Relaxed point defects in ZnAl2GeN4 (I-42m)

Each is one defect in a periodic cell, named by the atoms that it adds and removes. Nearby atoms may have rearranged, and its site needn't be the most stable one. Unless it was free, the lattice is the bulk crystal's, which may come from another functional.

One interstitial Cl atom (Al20ClGe10N40Zn10, charge +2, atomic moments summing to 0.7 μB), loosely relaxed in r2SCAN:
81
Lattice="-4.4615 0 8.7258 -8.923 4.4615 0 -6.6923 -6.6923 -4.3629" pbc="T T T"
Zn -15.607 -2.22 -4.329
N -7.912 -5.498 -3.214
N -10.014 -3.412 -3.206
N -12.184 -0.968 -2.471
Al -6.898 -4.217 -2.385
Al -13.204 -2.51 -2.337
Al -11.136 -4.526 -2.157
Al -8.988 -2.192 -2.16
Al -10.97 0.21 -1.932
N -10.102 -5.654 -1.095
N -12.183 -3.394 -1.091
N -7.794 -3.243 -1.124
N -5.668 -1.196 -1.142
Cl -14.567 -1.131 -1.086
N -7.775 1.152 -1.149
N -10.047 -1.154 -1.036
N -12.177 1.32 -1.049
Zn -8.965 -4.442 0.028
Ge -11.168 -2.232 -0.007
Ge -6.716 -2.206 0.016
Zn -4.492 -0.033 0.028
Ge -6.726 2.163 -0.006
Zn -8.897 0.029 0.086
Ge -11.124 2.338 0.088
Zn -13.168 0.249 0.246
Ge -15.89 -2.469 0.273
N -14.602 -3.339 1.213
N -10.144 -3.269 1.158
N -5.675 -3.253 1.176
N -16.739 -1.178 1.226
N -12.22 -1.198 1.158
N -7.737 -1.171 1.172
N -3.294 -1.142 1.218
N -10.138 1.191 1.187
N -5.657 1.168 1.163
N -7.799 3.189 1.159
Al -11.247 -4.444 2.132
Al -17.944 -2.24 2.245
Al -13.413 -2.219 2.196
Al -8.953 -2.201 2.154
Al -4.49 -2.195 2.232
Al -15.639 0.022 2.207
Al -11.165 -0.006 2.212
Al -6.704 -0.004 2.215
Al -2.251 0.026 2.229
Al -8.947 2.181 2.226
N -10.111 -5.489 3.148
N -16.857 -3.485 3.18
N -12.391 -3.41 3.223
N -7.902 -3.368 3.186
N -9.99 -1.053 3.219
N -14.46 -1.034 3.22
N -12.379 1.031 3.219
N -7.905 1.021 3.246
N -10.008 3.388 3.246
N -5.534 -1.039 3.253
Ge -9.061 -4.388 4.184
Zn -15.574 -2.344 4.206
Ge -13.443 -4.471 4.346
Zn -11.201 -2.188 4.32
Zn -6.721 -2.228 4.381
Ge -13.42 0.003 4.383
Ge -8.941 -0.033 4.379
Ge -4.49 0 4.39
Zn -11.231 2.164 4.396
Zn -6.736 2.181 4.378
N -17.128 -1.341 5.017
N -9.96 -3.392 5.485
N -12.378 -1.065 5.509
N -7.886 -1.056 5.526
N -10.009 1.005 5.506
N -5.565 1.031 5.509
N -14.421 1.092 5.524
N -12.349 3.413 5.512
Al -11.191 -0.031 6.547
Al -8.917 -2.215 6.563
Al -6.703 -0.02 6.56
Al -8.97 2.124 6.583
Al -13.375 2.259 6.564
N -5.625 -1.157 7.612
N -7.77 1.136 7.605

One interstitial Cl atom (Al20ClGe10N40Zn10, charge +4, atomic moments summing to 0.7 μB), loosely relaxed in r2SCAN:
81
Lattice="-4.4615 0 8.7258 -8.923 4.4615 0 -6.6923 -6.6923 -4.3629" pbc="T T T"
N -7.913 -5.502 -3.213
N -10 -3.421 -3.205
N -12.174 -0.986 -2.557
Al -6.916 -4.218 -2.385
Al -11.125 -4.531 -2.163
Al -13.303 -2.627 -2.215
Al -8.97 -2.206 -2.168
Al -10.921 0.244 -1.891
N -7.772 1.156 -1.154
N -10.105 -5.655 -1.1
N -12.157 -3.371 -1.071
N -7.791 -3.245 -1.123
N -10.086 -1.179 -1.072
N -5.668 -1.193 -1.141
Cl -14.533 -1.114 -1.095
N -12.195 1.279 -1.073
Zn -8.958 -4.453 0.015
Ge -11.155 -2.233 0.041
Ge -6.709 -2.208 0.01
Zn -4.492 -0.031 0.026
Zn -0.042 0.01 0.024
Ge -6.723 2.151 -0.009
Zn -8.89 0.028 0.078
Ge -11.137 2.331 0.08
Ge -15.904 -2.489 0.277
Zn -13.166 0.257 0.284
N -7.807 3.206 1.131
N -14.604 -3.334 1.217
N -10.125 -3.276 1.173
N -5.681 -3.255 1.18
N -16.736 -1.183 1.218
N -12.215 -1.195 1.174
N -7.738 -1.167 1.156
N -3.302 -1.154 1.206
N -10.141 1.181 1.166
N -5.661 1.178 1.168
Al -11.253 -4.446 2.132
Al -8.943 -2.175 2.145
Al -17.942 -2.235 2.231
Al -13.408 -2.223 2.197
Al -4.495 -2.195 2.237
Al -15.636 0.012 2.196
Al -11.161 0.003 2.225
Al -6.704 -0.001 2.216
Al -2.262 0.018 2.222
Al -8.967 2.175 2.217
N -10.094 -5.493 3.184
N -16.857 -3.457 3.209
N -12.385 -3.413 3.226
N -7.886 -3.364 3.191
N -14.473 -1.039 3.233
N -9.984 -1.049 3.224
N -12.385 1.032 3.224
N -7.905 1.037 3.239
N -10.006 3.392 3.237
N -5.538 -1.039 3.252
Ge -9.148 -4.261 4.115
Zn -15.476 -2.436 4.149
Ge -13.434 -4.487 4.343
Zn -11.224 -2.159 4.307
Zn -6.709 -2.208 4.395
Ge -13.415 0.003 4.385
Ge -8.942 -0.017 4.38
Ge -4.488 -0.002 4.383
Zn -11.237 2.165 4.396
Zn -6.746 2.166 4.405
N -17.05 -1.309 5.068
N -9.967 -3.391 5.493
N -12.38 -1.062 5.514
N -7.891 -1.05 5.52
N -10.012 1.018 5.51
N -5.553 1.031 5.513
N -14.43 1.081 5.528
N -12.349 3.42 5.517
Al -11.185 -0.03 6.545
Al -8.92 -2.191 6.566
Al -6.71 -0.02 6.555
Al -8.966 2.12 6.583
Al -13.371 2.267 6.558
N -5.64 -1.168 7.603
N -7.77 1.138 7.604

One interstitial Ni atom (Al20Ge10N40NiZn10, charge +2, atomic moments summing to 1.8 μB), loosely relaxed in r2SCAN:
81
Lattice="-4.4615 0 8.7258 -8.923 4.4615 0 -6.6923 -6.6923 -4.3629" pbc="T T T"
Zn -6.699 -6.69 -4.356
N -7.902 -5.525 -3.213
N -9.984 -3.398 -3.226
Al -11.164 -4.461 -2.184
Al -6.764 -4.457 -2.207
Al -13.385 -2.281 -2.214
Al -8.935 -2.23 -2.181
Al -11.111 0.008 -2.21
N -14.64 -1.246 -1.205
N -7.749 1.192 -1.158
N -12.146 1.258 -1.206
N -10.119 -5.631 -1.143
N -12.206 -3.274 -1.139
N -7.758 -3.273 -1.139
N -10.111 -1.173 -1.144
N -5.657 -1.169 -1.142
Zn -13.406 0.021 -0.606
Zn -8.938 -4.464 -0.004
Ge -15.642 -2.252 0.028
Ge -11.119 -2.264 -0.012
Ge -6.743 -2.182 -0.015
Zn -8.924 0.02 -0.013
Zn -4.478 0.022 -0.003
Ge -6.703 2.225 -0.009
Ge -11.139 2.269 0.025
N -3.292 -1.159 1.147
N -10.097 1.198 1.146
N -5.656 1.193 1.144
N -7.748 3.27 1.131
N -14.576 -3.295 1.151
N -10.089 -3.286 1.159
N -16.688 -1.187 1.15
N -7.769 -1.156 1.153
N -5.771 -3.161 1.26
N -12.092 -1.293 1.267
Ni -13.392 0.001 1.636
Al -11.135 -4.466 2.205
Al -13.359 -2.38 2.22
Al -17.868 -2.236 2.191
Al -8.927 -2.221 2.198
Al -4.509 -2.07 2.215
Al -15.773 0.03 2.22
Al -11.011 -0.017 2.215
Al -6.72 0.035 2.183
Al -2.245 0.011 2.197
Al -8.922 2.25 2.185
N -14.395 -1.002 3.141
N -12.388 1.015 3.131
N -9.967 -5.514 3.24
N -16.807 -3.409 3.212
N -7.888 1.077 3.223
N -9.988 3.415 3.221
N -12.314 -3.459 3.276
N -7.926 -3.389 3.282
N -9.932 -1.055 3.275
N -5.55 -0.977 3.26
Ge -13.408 -4.485 4.38
Ge -8.955 -4.46 4.4
Zn -15.654 -2.26 4.374
Zn -11.149 -2.232 4.378
Zn -6.706 -2.2 4.372
Ge -13.379 0.007 4.409
Ge -8.901 0.03 4.382
Ge -4.474 0.044 4.387
Zn -6.687 2.224 4.366
Zn -11.144 2.267 4.382
N -16.792 -1.043 5.523
N -12.34 -1.049 5.513
N -7.862 -1.01 5.52
N -14.425 1.069 5.494
N -9.998 1.056 5.497
N -5.508 1.076 5.537
N -12.35 3.416 5.496
N -9.981 -3.415 5.561
Al -8.933 -2.161 6.514
Al -11.164 0.014 6.546
Al -8.943 2.223 6.549
Al -6.687 0.022 6.562
Al -13.391 2.251 6.551
N -5.646 -1.17 7.589
N -7.759 1.19 7.581

One interstitial Ni atom (Al20Ge10N40NiZn10, charge +4, atomic moments summing to 3.4 μB), relaxed in r2SCAN:
81
Lattice="-4.4615 0 8.7258 -8.923 4.4615 0 -6.6923 -6.6923 -4.3629" pbc="T T T"
N -7.883 -5.529 -3.23
N -9.971 -3.407 -3.234
Al -11.153 -4.469 -2.193
Al -6.734 -4.472 -2.218
Al -13.378 -2.278 -2.225
Al -8.921 -2.245 -2.186
Al -11.113 -0.002 -2.215
N -10.105 -5.644 -1.157
N -12.202 -3.28 -1.15
N -14.619 -1.246 -1.203
N -10.095 -1.18 -1.152
N -12.143 1.233 -1.202
N -7.734 1.176 -1.167
N -7.743 -3.294 -1.144
N -5.627 -1.186 -1.148
Zn -13.395 0.008 -0.545
Zn -8.935 -4.474 -0.014
Ge -15.636 -2.263 0.005
Ge -11.107 -2.274 -0.042
Ge -6.727 -2.198 -0.042
Zn -8.905 0.006 -0.027
Zn -4.465 0.011 -0.014
Ge -6.693 2.218 -0.025
Ge -11.123 2.253 0.001
N -14.577 -3.312 1.127
N -10.099 -3.283 1.148
N -16.693 -1.203 1.129
N -7.737 -1.188 1.142
N -3.272 -1.164 1.123
N -10.072 1.193 1.123
N -5.64 1.188 1.129
N -7.734 3.267 1.117
N -5.711 -3.221 1.226
N -12.126 -1.259 1.229
Ni -13.38 -0.011 1.752
Al -11.134 -4.481 2.195
Al -13.377 -2.419 2.203
Al -17.863 -2.253 2.181
Al -8.915 -2.237 2.187
Al -4.464 -2.06 2.203
Al -15.789 -0.012 2.209
Al -10.969 -0.002 2.199
Al -6.704 0.021 2.169
Al -2.225 -0.003 2.179
Al -8.903 2.243 2.168
N -14.384 -1.015 3.146
N -12.371 1.002 3.139
N -9.959 -5.518 3.227
N -16.793 -3.417 3.199
N -5.53 -0.993 3.241
N -7.873 1.06 3.204
N -9.978 3.4 3.205
N -12.304 -3.459 3.257
N -7.906 -3.4 3.261
N -9.925 -1.069 3.253
Zn -6.683 2.212 4.346
Ge -13.396 -4.492 4.372
Ge -8.943 -4.471 4.39
Zn -15.66 -2.283 4.382
Zn -11.137 -2.246 4.371
Zn -6.692 -2.217 4.359
Ge -13.368 -0.007 4.443
Ge -8.886 0.012 4.369
Ge -4.461 0.029 4.384
Zn -11.115 2.266 4.386
N -9.971 -3.42 5.538
N -16.779 -1.052 5.506
N -12.319 -1.07 5.511
N -7.847 -1.026 5.501
N -9.988 1.038 5.482
N -14.424 1.064 5.489
N -5.508 1.068 5.516
N -12.34 3.399 5.482
Al -8.911 -2.191 6.501
Al -11.145 -0.005 6.541
Al -13.379 2.237 6.545
Al -8.939 2.208 6.533
Al -6.676 0.003 6.55
N -5.629 -1.175 7.579
N -7.749 1.185 7.572
Zn -13.377 4.451 8.719

One interstitial Ni atom (Al20Ge10N40NiZn10), loosely relaxed in r2SCAN:
81
Lattice="-4.4615 0 8.7258 -8.923 4.4615 0 -6.6923 -6.6923 -4.3629" pbc="T T T"
Zn -15.6 -2.232 -4.358
N -7.872 -5.525 -3.215
N -9.965 -3.434 -3.226
Al -11.155 0.004 -2.274
Al -11.148 -4.468 -2.185
Al -6.69 -4.473 -2.19
Al -8.892 -2.256 -2.21
Al -13.368 -2.221 -2.176
N -14.578 -1.199 -1.15
N -10.063 -1.238 -1.231
N -5.663 -1.173 -1.153
N -12.243 1.241 -1.222
N -10.103 -5.644 -1.142
N -12.204 -3.294 -1.15
N -7.724 -3.292 -1.149
Zn -13.379 -4.462 0.013
Zn -8.91 -4.467 -0.004
Ge -11.147 -2.282 0.002
Ge -15.617 -2.235 0.014
Ge -6.693 -2.23 -0.004
Zn -13.492 0.001 0.006
Ni -11.155 -0.009 -0.002
Zn -8.815 0.006 -0.005
Zn -4.476 0.001 -0.007
Ge -6.686 2.241 0.002
Ge -11.155 2.284 0
N -5.644 1.184 1.143
N -14.577 -3.292 1.153
N -10.091 -3.297 1.153
N -5.658 -3.268 1.162
N -16.659 -1.181 1.154
N -12.238 -1.241 1.231
N -7.726 -1.188 1.157
N -3.29 -1.166 1.151
N -10.066 1.242 1.221
N -7.721 3.291 1.152
Al -11.156 -4.469 2.184
Al -13.414 -2.254 2.209
Al -17.845 -2.23 2.182
Al -8.928 -2.223 2.18
Al -4.456 -2.231 2.183
Al -15.623 0.002 2.195
Al -6.683 0.005 2.187
Al -2.228 -0.001 2.191
Al -8.891 2.255 2.204
Al -11.15 0.004 2.271
N -9.972 -5.512 3.211
N -16.797 -3.415 3.213
N -12.346 -3.436 3.222
N -7.882 -3.408 3.218
N -9.956 -1.054 3.241
N -14.447 -1.049 3.232
N -5.502 -1.042 3.215
N -12.344 1.062 3.239
N -7.857 1.053 3.227
N -9.968 3.421 3.229
Zn -11.161 -2.243 4.348
Zn -6.695 -2.217 4.349
Ge -13.385 -4.488 4.362
Ge -8.935 -4.458 4.352
Zn -15.616 -2.246 4.364
Ge -13.386 -0.001 4.361
Ge -8.91 0.01 4.365
Ge -4.457 0.001 4.365
Zn -11.153 2.242 4.37
N -9.987 -3.419 5.495
N -16.808 -1.054 5.48
N -12.325 -1.05 5.489
N -7.873 -1.039 5.503
N -9.971 1.048 5.503
N -5.506 1.046 5.51
N -14.425 1.064 5.485
N -12.336 3.418 5.514
Al -8.955 -2.211 6.515
Al -11.158 0.006 6.529
Al -6.692 0.001 6.538
Al -13.391 2.233 6.542
Al -8.93 2.221 6.545
N -5.634 -1.166 7.576
N -12.188 1.202 7.565
N -7.746 1.172 7.575

One interstitial Ni atom (Al20Ge10N40NiZn10, charge +3, atomic moments summing to 2.6 μB), relaxed in r2SCAN:
81
Lattice="-4.4615 0 8.7258 -8.923 4.4615 0 -6.6923 -6.6923 -4.3629" pbc="T T T"
Zn -6.698 -6.686 -4.361
N -7.897 -5.518 -3.219
N -9.983 -3.396 -3.225
Al -11.167 -4.462 -2.185
Al -6.753 -4.457 -2.212
Al -13.392 -2.27 -2.216
Al -8.935 -2.235 -2.176
Al -11.126 0.011 -2.203
N -14.633 -1.234 -1.196
N -12.157 1.248 -1.191
N -7.745 1.189 -1.157
N -10.121 -5.63 -1.144
N -12.215 -3.269 -1.141
N -7.757 -3.28 -1.134
N -10.111 -1.168 -1.14
N -5.645 -1.173 -1.14
Zn -13.418 0.029 -0.542
Zn -8.949 -4.462 -0.008
Ge -15.647 -2.251 0.015
Ge -11.12 -2.267 -0.034
Ge -6.742 -2.18 -0.037
Zn -8.913 0.019 -0.017
Zn -4.473 0.029 -0.005
Ge -6.703 2.227 -0.007
Ge -11.134 2.271 0.013
N -14.59 -3.299 1.14
N -16.7 -1.193 1.14
N -3.277 -1.153 1.139
N -10.086 1.204 1.135
N -5.654 1.194 1.142
N -7.746 3.278 1.126
N -10.113 -3.265 1.163
N -5.723 -3.208 1.232
N -12.139 -1.248 1.24
N -7.746 -1.177 1.156
Ni -13.391 0.001 1.757
Al -11.145 -4.471 2.202
Al -13.387 -2.41 2.215
Al -17.875 -2.24 2.19
Al -8.927 -2.22 2.197
Al -4.479 -2.042 2.211
Al -15.801 0.004 2.216
Al -10.981 0.009 2.211
Al -6.713 0.038 2.182
Al -2.239 0.021 2.191
Al -8.913 2.256 2.179
N -12.387 1.013 3.147
N -9.967 -5.508 3.231
N -16.807 -3.409 3.208
N -14.397 -1.002 3.156
N -7.89 1.071 3.216
N -9.989 3.415 3.213
N -12.317 -3.45 3.268
N -7.919 -3.388 3.269
N -9.939 -1.058 3.265
N -5.548 -0.988 3.252
Ge -13.408 -4.484 4.379
Ge -8.957 -4.46 4.394
Zn -15.673 -2.278 4.394
Zn -11.148 -2.235 4.378
Zn -6.705 -2.2 4.373
Ge -8.898 0.026 4.379
Ge -4.474 0.042 4.384
Zn -6.693 2.218 4.358
Zn -11.125 2.282 4.399
Ge -13.379 0.004 4.454
N -12.332 -1.058 5.524
N -16.792 -1.039 5.516
N -7.863 -1.015 5.515
N -9.999 1.049 5.492
N -14.433 1.072 5.504
N -5.512 1.074 5.528
N -12.353 3.411 5.491
N -9.979 -3.411 5.551
Al -8.926 -2.171 6.511
Al -8.947 2.217 6.547
Al -11.156 0.013 6.552
Al -6.689 0.021 6.557
Al -13.389 2.253 6.556
N -5.645 -1.167 7.583
N -7.756 1.193 7.577

One interstitial Ni atom (Al40Ge20N80NiZn20, charge +1, atomic moments summing to 0.9 μB), loosely relaxed in r2SCAN:
161
Lattice="8.923 4.4615 -8.7258 4.4615 -8.923 -8.7258 -4.4615 8.923 -8.7258" pbc="T T T"
N 7.87 3.419 -22.969
Zn 6.703 2.254 -21.8
Ge 8.912 4.469 -21.823
Zn 6.694 6.694 -21.806
N 7.869 1.045 -20.671
N 5.508 3.417 -20.661
N 7.874 5.508 -20.665
N 5.515 7.878 -20.663
Al 6.698 -0.001 -19.619
Al 11.152 -0.004 -19.624
Al 4.465 2.237 -19.619
Al 8.917 2.227 -19.632
Al 6.696 4.46 -19.625
Al 4.477 6.695 -19.629
N 7.739 -1.186 -18.592
N 5.647 1.183 -18.594
N 10.101 1.182 -18.592
N 3.28 3.28 -18.594
N 7.74 3.273 -18.595
N 5.65 5.644 -18.594
N 5.649 10.113 -18.595
Zn 4.482 4.444 -17.453
Zn 8.913 4.46 -17.453
Ge 2.278 6.647 -17.473
Zn 4.481 8.925 -17.456
Ge 6.689 -2.23 -17.447
Ge 11.153 -2.23 -17.449
Zn 0.002 0.006 -17.445
Zn 4.462 0.003 -17.444
Zn 8.922 -0.008 -17.446
Ge 2.234 2.233 -17.447
Ge 6.698 2.224 -17.446
Ge 6.695 6.691 -17.449
N 7.733 -3.278 -16.3
N 12.206 -3.268 -16.302
N 1.192 -1.171 -16.302
N 5.643 -1.184 -16.3
N 10.1 -1.193 -16.302
N 3.282 1.19 -16.3
N 7.74 1.175 -16.3
N 1.188 3.283 -16.303
N 5.656 3.271 -16.299
N 3.305 5.623 -16.307
N 7.742 5.644 -16.305
N 5.647 7.74 -16.307
N 3.306 10.125 -16.311
Al 11.161 -4.439 -15.267
Al 4.457 -2.228 -15.267
Al 8.918 -2.235 -15.267
Al 2.236 0.009 -15.265
Al 6.693 -0.006 -15.266
Al 11.144 -0.022 -15.267
Al 0.005 2.237 -15.27
Al 4.471 2.229 -15.266
Al 8.913 2.22 -15.262
Al 2.246 4.448 -15.267
Al 6.699 4.459 -15.27
Al 4.481 6.682 -15.273
Al 4.482 11.172 -15.265
Al 2.349 8.936 -15.249
N 5.5 -3.408 -14.228
N 9.971 -3.408 -14.227
N 7.877 -1.05 -14.229
N 3.414 -1.044 -14.228
N 5.514 1.044 -14.228
N 9.978 1.043 -14.24
N 1.047 1.052 -14.233
N -1.047 3.412 -14.229
N 3.426 3.411 -14.23
N 7.88 3.414 -14.231
N 1.063 5.471 -14.204
N 5.522 5.512 -14.237
N 3.447 7.86 -14.213
N 1.026 9.972 -14.223
N 5.508 9.971 -14.233
Ge 4.458 -4.473 -13.095
Ge 8.927 -4.435 -13.064
Zn 2.23 -2.234 -13.092
Zn 6.696 -2.236 -13.088
Ge 4.464 0 -13.09
Ge 8.937 -0.005 -13.094
Zn 2.231 2.237 -13.093
Zn 6.697 2.233 -13.093
Ge -0.001 4.438 -13.066
Ge 4.465 4.478 -13.097
Ge 8.903 4.461 -13.065
Zn 2.234 6.689 -13.08
Zn 6.694 6.695 -13.08
Ge 4.479 8.924 -13.071
Ge -0.01 8.919 -13.019
N 3.405 -3.434 -11.955
N 1.023 -1.056 -11.963
N 7.901 1.056 -11.959
N 5.52 3.44 -11.961
N 5.505 -5.51 -11.938
N 7.876 -3.401 -11.922
N 5.51 -1.045 -11.932
N 3.415 1.048 -11.936
N 1.05 3.402 -11.926
N -1.043 5.504 -11.933
N 3.416 5.511 -11.94
N 7.868 5.513 -11.925
N 1.054 7.868 -11.924
N 5.512 7.875 -11.929
N -1.059 9.981 -11.92
Al 2.182 0.002 -10.953
Al 4.46 2.283 -10.954
Al 4.46 -6.691 -10.899
Al 6.696 -4.471 -10.911
Al 4.464 -2.274 -10.948
Al 6.742 0.001 -10.95
Al -0.008 2.228 -10.901
Al 8.926 2.235 -10.899
Al -2.23 4.463 -10.898
Al 2.229 4.468 -10.907
Al 6.691 4.469 -10.896
Al -0.001 6.685 -10.892
Al 4.46 6.693 -10.9
Al -2.24 8.926 -10.889
N 3.216 -1.238 -9.955
N 5.708 1.252 -9.966
N 5.643 -7.734 -9.863
N 3.276 -5.644 -9.868
N 5.645 -3.283 -9.877
N 7.749 -1.177 -9.872
N 1.181 1.176 -9.871
N -1.184 3.278 -9.868
N 3.283 3.283 -9.875
N 7.74 3.283 -9.863
N 1.184 5.642 -9.866
N 5.642 5.648 -9.866
N -1.182 7.742 -9.868
Zn 4.458 0.015 -9.266
Zn 4.466 -4.476 -8.734
Ge 2.217 -2.24 -8.714
Ge 2.216 2.248 -8.738
Ge 6.698 2.245 -8.712
Zn -0.01 4.468 -8.723
Zn 4.453 4.48 -8.727
Ge -2.229 6.698 -8.72
N 3.264 -3.306 -7.587
N 1.169 -1.189 -7.577
N 1.176 3.284 -7.58
N 5.65 3.305 -7.581
N -1.187 5.649 -7.574
N 5.74 -1.311 -7.511
N 3.191 1.279 -7.468
Ni 4.533 -0.01 -7.085
Al 4.447 -2.35 -6.511
Al 2.138 0.001 -6.505
Al -0.01 2.235 -6.544
Al 4.451 2.351 -6.512
Al -2.232 4.464 -6.545
Al 2.216 4.475 -6.54
N 3.409 -1.054 -5.482
N 1.012 1.059 -5.476
N -1.054 3.413 -5.512
N 3.396 3.461 -5.47
Zn 2.225 2.234 -4.356
Zn 2.213 -2.251 -4.337
N 1.046 -1.043 -3.206

One interstitial Co atom (Al20CoGe10N40Zn10, charge +1, atomic moments summing to 1.9 μB), loosely relaxed in r2SCAN:
81
Lattice="-4.4615 0 8.7258 -8.923 4.4615 0 -6.6923 -6.6923 -4.3629" pbc="T T T"
Zn -6.671 -6.668 -4.343
N -7.883 -5.509 -3.21
N -9.974 -3.412 -3.212
Al -11.14 -0.027 -2.354
Al -11.157 -4.466 -2.187
Al -6.707 -4.46 -2.186
Al -13.386 -2.232 -2.183
Al -8.912 -2.24 -2.184
N -12.248 1.236 -1.252
N -14.604 -1.213 -1.159
N -7.742 1.201 -1.153
N -10.113 -5.626 -1.13
N -12.215 -3.292 -1.149
N -7.736 -3.277 -1.137
N -10.11 -1.211 -1.148
N -5.663 -1.168 -1.143
Co -11.346 0.165 -0.091
Zn -8.909 -4.467 0.007
Ge -11.143 -2.333 0.012
Ge -15.637 -2.249 0.017
Ge -6.703 -2.216 0.005
Zn -8.826 0.013 0.009
Zn -4.481 0.019 -0.008
Ge -6.693 2.242 0.003
Ge -11.108 2.392 0.048
Zn -13.624 -0.055 0.059
N -5.652 1.188 1.145
N -14.57 -3.279 1.154
N -10.085 -3.304 1.173
N -5.675 -3.255 1.182
N -16.662 -1.182 1.16
N -12.174 -1.225 1.196
N -7.738 -1.181 1.167
N -3.297 -1.136 1.175
N -10.071 1.205 1.218
N -7.74 3.282 1.152
Al -11.16 -4.472 2.198
Al -17.852 -2.229 2.187
Al -13.397 -2.246 2.204
Al -8.92 -2.229 2.2
Al -4.463 -2.219 2.198
Al -15.638 0.003 2.211
Al -6.686 0.011 2.194
Al -2.233 0.03 2.214
Al -8.894 2.249 2.219
Al -11.131 0 2.302
N -9.975 -5.509 3.219
N -16.806 -3.417 3.212
N -12.342 -3.421 3.226
N -7.883 -3.408 3.238
N -14.434 -1.044 3.221
N -5.506 -1.034 3.223
N -12.339 1.061 3.23
N -7.862 1.054 3.234
N -9.983 3.414 3.226
N -9.951 -1.059 3.256
Zn -15.614 -2.256 4.34
Ge -13.392 -4.465 4.37
Ge -8.946 -4.457 4.358
Zn -11.168 -2.239 4.367
Zn -6.698 -2.205 4.353
Ge -13.376 0 4.355
Ge -8.91 0.018 4.377
Ge -4.462 0.01 4.372
Zn -11.16 2.244 4.38
Zn -6.695 2.227 4.381
N -9.989 -3.416 5.508
N -16.817 -1.076 5.466
N -12.341 -1.044 5.511
N -7.87 -1.03 5.512
N -14.416 1.066 5.476
N -9.974 1.054 5.51
N -5.509 1.056 5.514
N -12.341 3.423 5.514
Al -8.968 -2.188 6.505
Al -11.161 0.014 6.538
Al -6.698 0.024 6.54
Al -13.387 2.24 6.539
Al -8.929 2.23 6.549
N -5.622 -1.138 7.573
N -7.747 1.188 7.585

One interstitial Co atom (Al20CoGe10N40Zn10, charge -1), loosely relaxed in r2SCAN:
81
Lattice="-4.4615 0 8.7258 -8.923 4.4615 0 -6.6923 -6.6923 -4.3629" pbc="T T T"
Zn -15.61 -2.231 -4.354
N -7.879 -5.52 -3.209
N -9.968 -3.432 -3.221
Al -11.163 0.012 -2.25
Al -11.154 -4.452 -2.168
Al -6.695 -4.47 -2.185
Al -8.899 -2.251 -2.201
Al -13.369 -2.208 -2.166
N -12.34 1.184 -1.294
N -10.056 -1.235 -1.224
N -5.677 -1.165 -1.153
N -10.107 -5.637 -1.131
N -12.2 -3.268 -1.136
N -7.727 -3.29 -1.143
N -14.591 -1.197 -1.144
Zn -13.368 -4.44 0.026
Zn -8.926 -4.449 0.01
Ge -15.627 -2.227 0.02
Ge -11.153 -2.207 0.01
Ge -6.698 -2.224 0.005
Zn -13.486 0.014 0.013
Zn -8.828 0.02 0.002
Zn -4.48 0.001 -0.004
Co -11.158 0.172 -0.002
Ge -11.163 2.248 0.005
Ge -6.693 2.247 0.01
N -14.591 -3.286 1.161
N -10.106 -3.271 1.156
N -5.673 -3.264 1.172
N -16.671 -1.175 1.163
N -12.256 -1.238 1.24
N -7.726 -1.183 1.166
N -3.287 -1.147 1.151
N -5.646 1.195 1.152
N -7.72 3.303 1.16
N -9.981 1.188 1.301
Al -11.163 -4.454 2.181
Al -17.858 -2.227 2.189
Al -13.424 -2.247 2.211
Al -8.936 -2.211 2.185
Al -4.442 -2.237 2.169
Al -15.632 0.01 2.203
Al -6.685 0.01 2.194
Al -2.233 0.001 2.195
Al -8.878 2.255 2.227
Al -11.156 0.014 2.255
N -9.982 -5.504 3.212
N -16.803 -3.41 3.216
N -12.364 -3.438 3.221
N -7.893 -3.402 3.224
N -14.457 -1.044 3.239
N -5.498 -1.044 3.212
N -12.349 1.065 3.25
N -9.975 3.426 3.24
N -9.967 -1.053 3.25
N -7.833 1.062 3.258
Zn -11.179 -2.238 4.337
Ge -13.395 -4.489 4.366
Ge -8.942 -4.456 4.359
Zn -15.622 -2.243 4.37
Zn -6.701 -2.212 4.354
Ge -13.395 0.009 4.366
Ge -8.917 0.016 4.362
Ge -4.465 -0.001 4.371
Zn -11.165 2.246 4.374
N -10.022 -3.418 5.473
N -16.81 -1.058 5.478
N -12.334 -1.047 5.491
N -7.886 -1.034 5.504
N -14.436 1.069 5.483
N -9.979 1.053 5.504
N -5.511 1.05 5.516
N -12.351 3.417 5.527
Al -8.981 -2.215 6.502
Al -11.169 0.013 6.53
Al -6.705 0.003 6.542
Al -8.942 2.226 6.547
Al -13.42 2.228 6.567
N -5.654 -1.148 7.586
N -12.184 1.212 7.566
N -7.758 1.178 7.575
